Relaxed structures: I4/mcm Ta2Ni(110) on Fm-3m Ni(111)

1 cell of Ta2Ni(110) on 4 of Ni(111), with [1-11] along [10-1]; the film is strained by +1.5% and −2.6% in the plane and +1.1% along its normal. The learned potential PET-MAD placed the film on the substrate, for up to three pairs of terminations. DFT then relaxed up to 6 Å on each side of the interface, with the rest of the substrate held and the rest of the film rigid, and the same atoms of each slab alone.

The interface (30 Ni and 12 Ta atoms), relaxed in r2SCAN+rVV10:
42
Lattice="4.9059 0 0 -2.4529 4.2486 0 0 0 38.4" pbc="T T F"
Ni 1.226 0.708 7.509
Ni 3.679 0.708 7.509
Ni 0 2.832 7.509
Ni 2.453 2.832 7.509
Ni 0 1.416 9.511
Ni 2.453 1.416 9.511
Ni -1.227 3.541 9.511
Ni 1.226 3.541 9.511
Ni 0 0 11.514
Ni 2.453 0 11.514
Ni -1.227 2.124 11.514
Ni 1.226 2.124 11.514
Ni 1.217 0.707 13.501
Ni 3.679 0.706 13.503
Ni -0.004 2.834 13.521
Ni 2.448 2.839 13.503
Ni 2.448 1.415 15.445
Ni -0.004 1.396 15.508
Ni -1.25 3.554 15.509
Ni 1.238 3.552 15.516
Ni 3.675 2.131 17.434
Ni 1.212 2.128 17.455
Ni -0.012 4.245 17.454
Ni 4.898 0.002 18.321
Ta 2.487 1.435 19.576
Ta -0.043 2.808 19.575
Ta 2.45 4.247 20.802
Ni 2.451 0 21.706
Ni 1.226 2.123 21.71
Ta 3.678 2.123 22.485
Ta 1.177 0.675 23.897
Ta 1.275 3.574 23.897
Ta -1.226 2.123 25.285
Ni 2.452 0.001 26.094
Ni 1.223 2.124 26.094
Ta 0.002 0.001 26.879
Ta 2.493 1.443 28.26
Ta -0.049 2.807 28.258
Ta 4.903 0.001 29.592
Ni 2.45 0.001 30.49
Ni 1.227 2.128 30.49
Ta -1.226 2.125 30.938

The strained slab of I4/mcm Ta2Ni(110) alone (6 Ni and 12 Ta atoms), relaxed in r2SCAN+rVV10:
18
Lattice="4.9059 0 0 -2.4529 4.2486 0 0 0 25.6" pbc="T T F"
Ta 2.524 1.468 7.114
Ta -0.065 2.785 7.114
Ta 0.003 0.002 8.152
Ni 2.456 0.002 9.199
Ni 1.23 2.127 9.203
Ta -1.223 2.127 9.947
Ta 1.181 0.678 11.371
Ta 1.279 3.576 11.372
Ta -1.222 2.126 12.764
Ni 2.456 0.004 13.572
Ni 1.227 2.127 13.573
Ta 0.006 0.003 14.357
Ta 2.497 1.446 15.739
Ta -0.045 2.809 15.737
Ta 0.001 0.004 17.071
Ni 2.454 0.003 17.968
Ni 1.231 2.131 17.969
Ta -1.222 2.128 18.417

The interface (30 Ni and 12 Ta atoms), relaxed in r2SCAN+rVV10:
42
Lattice="4.9059 0 0 -2.4529 4.2486 0 0 0 38.4" pbc="T T F"
Ni 1.226 0.708 7.658
Ni 3.679 0.708 7.658
Ni 0 2.832 7.658
Ni 2.453 2.832 7.658
Ni 0 1.416 9.661
Ni 2.453 1.416 9.661
Ni -1.227 3.541 9.661
Ni 1.226 3.541 9.661
Ni 0 0 11.664
Ni 2.453 0 11.664
Ni -1.227 2.124 11.664
Ni 1.226 2.124 11.664
Ni 1.219 0.707 13.662
Ni 3.673 0.707 13.67
Ni -0.007 2.83 13.662
Ni 2.447 2.831 13.661
Ni 0 1.42 15.658
Ni 2.426 1.421 15.655
Ni -1.239 3.537 15.654
Ni 1.216 3.517 15.655
Ni 2.482 0.019 17.62
Ni 4.838 0.018 17.642
Ni 3.658 2.065 17.641
Ni 1.188 2.102 17.817
Ta -1.208 3.552 19.54
Ni 2.497 1.421 19.856
Ni 1.254 3.571 19.859
Ta 0.045 1.441 20.844
Ta 2.514 2.867 22.181
Ta -0.01 4.234 22.188
Ta 0.025 1.426 23.593
Ni 2.476 1.426 24.396
Ni 1.252 3.551 24.396
Ta -1.198 3.55 25.206
Ta 3.757 0.749 26.558
Ta 1.2 2.105 26.558
Ta -1.201 3.552 27.999
Ni 2.479 1.427 28.724
Ni 1.252 3.551 28.724
Ta 0.029 1.429 29.774
Ta 2.572 2.9 30.782
Ta -0.07 4.207 30.78

The strained slab of I4/mcm Ta2Ni(110) alone (6 Ni and 12 Ta atoms), relaxed in r2SCAN+rVV10:
18
Lattice="4.9059 0 0 -2.4529 4.2486 0 0 0 25.6" pbc="T T F"
Ta -1.211 3.542 7.111
Ni 2.468 1.417 7.582
Ni 1.242 3.542 7.583
Ta 0.015 1.418 8.491
Ta 2.518 2.865 9.818
Ta -0.035 4.218 9.818
Ta 0.015 1.417 11.234
Ni 2.467 1.417 12.032
Ni 1.242 3.543 12.032
Ta -1.208 3.541 12.842
Ta 3.747 0.74 14.193
Ta 1.191 2.096 14.193
Ta -1.211 3.543 15.634
Ni 2.469 1.419 16.359
Ni 1.242 3.542 16.359
Ta 0.019 1.421 17.409
Ta 2.563 2.891 18.418
Ta -0.079 4.198 18.416

The interface (30 Ni and 12 Ta atoms), relaxed in r2SCAN+rVV10:
42
Lattice="4.9059 0 0 -2.4529 4.2486 0 0 0 38.4" pbc="T T F"
Ni 1.226 0.708 7.287
Ni 3.679 0.708 7.287
Ni 0 2.832 7.287
Ni 2.453 2.832 7.287
Ni 0 1.416 9.29
Ni 2.453 1.416 9.29
Ni -1.227 3.541 9.29
Ni 1.226 3.541 9.29
Ni 0 0 11.293
Ni 2.453 0 11.293
Ni -1.227 2.124 11.293
Ni 1.226 2.124 11.293
Ni 1.22 0.707 13.292
Ni 3.672 0.706 13.294
Ni -0.005 2.832 13.295
Ni 2.444 2.831 13.294
Ni -0.01 1.414 15.278
Ni 2.439 1.411 15.288
Ni -1.236 3.537 15.279
Ni 1.213 3.536 15.296
Ni 0.007 0.008 17.253
Ni -1.225 2.131 17.279
Ni 1.192 2.119 17.314
Ni -0.027 4.231 17.312
Ni 3.654 0.698 19.169
Ni 2.432 2.817 19.176
Ta -0.029 2.811 19.774
Ta 0.018 0.014 21.288
Ta 2.388 1.367 21.293
Ta -0.024 2.814 22.618
Ni 3.658 0.69 23.462
Ni 2.43 2.816 23.454
Ta 1.207 0.692 24.257
Ta -1.204 2.135 25.65
Ta 1.161 3.497 25.65
Ta 1.207 0.692 27.003
Ni 3.658 0.691 27.851
Ni 2.431 2.816 27.851
Ta -0.022 2.816 28.606
Ta 0.009 0.001 30.032
Ta 2.401 1.379 30.031
Ta -0.023 2.814 31.161

The strained slab of I4/mcm Ta2Ni(110) alone (6 Ni and 12 Ta atoms), relaxed in r2SCAN+rVV10:
18
Lattice="4.9059 0 0 -2.4529 4.2486 0 0 0 25.6" pbc="T T F"
Ni 3.65 0.688 6.789
Ni 2.425 2.813 6.795
Ta -0.026 2.809 7.595
Ta 0.016 0.004 8.899
Ta 2.383 1.365 8.899
Ta -0.026 2.809 10.277
Ni 3.653 0.685 11.088
Ni 2.427 2.809 11.082
Ta 1.201 0.684 11.887
Ta -1.21 2.127 13.281
Ta 1.155 3.489 13.28
Ta 1.201 0.685 14.633
Ni 3.652 0.683 15.481
Ni 2.425 2.808 15.481
Ta -0.028 2.808 16.236
Ta 2.395 1.371 17.661
Ta 2.456 4.242 17.662
Ta -0.029 2.806 18.791
